Relaxed surfaces of Mg3B4 (Immm)

Miller indices refer to the conventional cell with roughly a = 3.4 Å, b = 14.3 Å, c = 3.0 Å. A slab's termination, or an adsorbate's site, needn't be the most stable one. Unless it was free, the lattice is the bulk crystal's, which may come from another functional.

A (010) slab (8 B and 6 Mg atoms), relaxed in r2SCAN:
14
Lattice="3.0964 0 0 0 3.5581 0 0 0 26.5345" pbc="T T F"
Mg 0 0 7.134
B 1.548 1.779 8.082
B 0 1.779 8.832
Mg 1.548 0 9.762
B 0 1.779 10.717
B 1.548 1.779 11.473
Mg 0 0 12.356
Mg 1.548 1.779 14.179
B 0 0 15.062
B 1.548 0 15.817
Mg 0 1.779 16.773
B 1.548 0 17.703
B 0 0 18.453
Mg 1.548 1.779 19.401

A (010) slab with H added as an adsorbate (32 B, 1 H and 24 Mg atoms), relaxed in r2SCAN with the first 28 atoms held:
57
Lattice="0 7.1162 0 -6.1928 -3.5581 0 0 0 26.5345" pbc="T T F"
Mg -3.096 0 5.884
Mg 0 0 5.884
Mg -3.096 3.558 5.884
Mg 0 3.558 5.884
B -4.645 -1.779 6.832
B -4.645 1.779 6.832
B -1.548 1.779 6.832
B -1.548 5.337 6.832
B -3.096 -1.779 7.582
B -3.096 1.779 7.582
B 0 1.779 7.582
B 0 5.337 7.582
Mg -4.645 0 8.512
Mg -1.548 0 8.512
Mg -4.645 3.558 8.512
Mg -1.548 3.558 8.512
B -3.096 -1.779 9.467
B -3.096 1.779 9.467
B 0 1.779 9.467
B 0 5.337 9.467
B -4.645 -1.779 10.223
B -4.645 1.779 10.223
B -1.548 1.779 10.223
B -1.548 5.337 10.223
Mg -3.096 0 11.106
Mg 0 0 11.106
Mg -3.096 3.558 11.106
Mg 0 3.558 11.106
Mg -4.646 -1.781 12.925
Mg -4.646 1.781 12.925
Mg -1.547 1.777 12.925
Mg -1.547 5.339 12.925
B -3.093 0 13.793
B 0 0 13.817
B -3.099 3.558 13.793
B 0 3.558 13.805
B -4.637 0 14.57
B -1.55 0 14.582
B -4.643 3.558 14.582
B -1.556 3.558 14.57
Mg -3.096 -1.779 15.493
Mg -3.096 1.779 15.493
Mg 0 1.794 15.518
Mg 0 5.322 15.518
B -4.636 0 16.424
B -1.551 0 16.421
B -4.642 3.558 16.421
B -1.557 3.558 16.424
B -3.077 0 17.184
B 0 0 17.201
B -3.116 3.558 17.184
B 0 3.558 17.231
Mg -4.608 -1.709 18.1
Mg -4.608 1.709 18.1
Mg -1.585 1.849 18.1
Mg -1.585 5.268 18.1
H 0 0 18.463

A (010) slab with CH3 added as an adsorbate (32 B, 1 C, 3 H and 24 Mg atoms), relaxed in r2SCAN with the first 28 atoms held:
60
Lattice="0 7.1162 0 -6.1928 -3.5581 0 0 0 26.5345" pbc="T T F"
Mg -3.096 0 5.884
Mg 0 0 5.884
Mg -3.096 3.558 5.884
Mg 0 3.558 5.884
B -4.645 -1.779 6.832
B -4.645 1.779 6.832
B -1.548 1.779 6.832
B -1.548 5.337 6.832
B -3.096 -1.779 7.582
B -3.096 1.779 7.582
B 0 1.779 7.582
B 0 5.337 7.582
Mg -4.645 0 8.512
Mg -1.548 0 8.512
Mg -4.645 3.558 8.512
Mg -1.548 3.558 8.512
B -3.096 -1.779 9.467
B -3.096 1.779 9.467
B 0 1.779 9.467
B 0 5.337 9.467
B -4.645 -1.779 10.223
B -4.645 1.779 10.223
B -1.548 1.779 10.223
B -1.548 5.337 10.223
Mg -3.096 0 11.106
Mg 0 0 11.106
Mg -3.096 3.558 11.106
Mg 0 3.558 11.106
Mg -4.649 -1.788 12.928
Mg -4.648 1.788 12.927
Mg -1.544 1.77 12.928
Mg -1.545 5.346 12.927
B -3.086 -0.001 13.798
B 0 0 13.844
B -3.107 3.557 13.798
B 0 3.556 13.792
B -4.635 0 14.559
B -1.546 0.001 14.605
B -4.647 3.559 14.605
B -1.558 3.558 14.559
Mg -3.097 -1.779 15.481
Mg -3.096 1.779 15.48
Mg 0 1.788 15.538
Mg 0 5.333 15.534
B -4.633 0.002 16.385
B -1.56 3.561 16.385
B -1.535 -0.002 16.476
B -4.658 3.556 16.475
B -3.076 -0.002 17.185
B -3.117 3.557 17.184
B 0 3.567 17.219
B 0 0.012 17.314
Mg -4.591 -1.646 18.065
Mg -4.571 1.646 18.065
Mg -1.602 1.912 18.065
Mg -1.622 5.204 18.066
C -6.192 3.526 19.034
H -6.188 2.509 19.504
H -0.874 0.402 19.554
H -5.322 3.967 19.555

A (010) slab with CH3 added as an adsorbate (32 B, 1 C, 3 H and 24 Mg atoms), relaxed in r2SCAN with the first 28 atoms held:
60
Lattice="0 7.1162 0 -6.1928 -3.5581 0 0 0 26.5345" pbc="T T F"
Mg -3.096 0 5.884
Mg 0 0 5.884
Mg -3.096 3.558 5.884
Mg 0 3.558 5.884
B -4.645 -1.779 6.832
B -4.645 1.779 6.832
B -1.548 1.779 6.832
B -1.548 5.337 6.832
B -3.096 -1.779 7.582
B -3.096 1.779 7.582
B 0 1.779 7.582
B 0 5.337 7.582
Mg -4.645 0 8.512
Mg -1.548 0 8.512
Mg -4.645 3.558 8.512
Mg -1.548 3.558 8.512
B -3.096 -1.779 9.467
B -3.096 1.779 9.467
B 0 1.779 9.467
B 0 5.337 9.467
B -4.645 -1.779 10.223
B -4.645 1.779 10.223
B -1.548 1.779 10.223
B -1.548 5.337 10.223
Mg -3.096 0 11.106
Mg 0 0 11.106
Mg -3.096 3.558 11.106
Mg 0 3.558 11.106
Mg -4.645 -1.779 12.936
Mg -4.644 1.779 12.922
Mg -1.548 1.779 12.936
Mg -1.548 5.338 12.921
B 0 0.001 13.804
B 0 3.558 13.803
B -3.096 0.001 13.85
B -3.096 3.559 13.851
B -4.649 0.015 14.574
B -1.543 -0.015 14.575
B -4.649 3.543 14.575
B -1.543 3.573 14.574
Mg 0 1.78 15.469
Mg 0 5.338 15.528
Mg -3.115 1.779 15.567
Mg -3.078 5.337 15.567
B -4.643 0.002 16.498
B -1.549 -0.003 16.501
B -4.643 3.556 16.501
B -1.549 3.561 16.498
B 0.001 0.091 17.124
B 0 3.47 17.123
B -3.097 0 17.276
B -3.096 3.558 17.276
Mg -4.631 -1.777 18.159
Mg -1.562 1.781 18.158
Mg -4.695 1.774 18.256
Mg -1.5 5.333 18.258
C -0.006 5.417 19.991
H -5.336 2.422 20.384
H -0.834 6.033 20.375
H -0.034 4.475 20.547
